Relaxed crystal structures

YZn2Ga2 (I4/mmm), relaxed in r2SCAN:
{"group": "I4/mmm", "cell": {"a": 4.089, "c": 10.713}, "sites": [["Y", "2a", 0, 0, 0], ["Zn", "4d", 0, 0.5, 0.25], ["Ga", "4e", 0, 0, 0.3871]]}

Li2LaGa2 (I4/mmm), relaxed in r2SCAN:
{"group": "I4/mmm", "cell": {"a": 4.707, "c": 9.212}, "sites": [["La", "2a", 0, 0, 0], ["Li", "4d", 0, 0.5, 0.25], ["Ga", "4e", 0, 0, 0.3708]]}

BaGa2As2 (I4/mmm), relaxed in r2SCAN:
{"group": "I4/mmm", "cell": {"a": 4.632, "c": 11.777}, "sites": [["Ba", "2a", 0, 0, 0], ["Ga", "4d", 0, 0.5, 0.25], ["As", "4e", 0, 0, 0.3502]]}

LaZn2Ga2 (P4/nmm), relaxed in r2SCAN:
{"group": "P4/nmm", "origin": 2, "cell": {"a": 4.299, "c": 10.544}, "sites": [["La", "2c", 0.25, 0.25, 0.2481], ["Zn", "2a", 0.75, 0.25, 0], ["Ga", "2b", 0.75, 0.25, 0.5], ["Ga", "2c", 0.25, 0.25, 0.8685], ["Zn", "2c", 0.25, 0.25, 0.6336]]}

LaZn2Ga2 (Imm2), relaxed in r2SCAN:
{"group": "Imm2", "cell": {"a": 4.264, "b": 4.296, "c": 10.635}, "sites": [["La", "2a", 0, 0, 0], ["Zn", "2b", 0, 0.5, 0.2505], ["Ga", "2b", 0, 0.5, 0.7476], ["Ga", "2a", 0, 0, 0.3875], ["Zn", "2a", 0, 0, 0.6205]]}
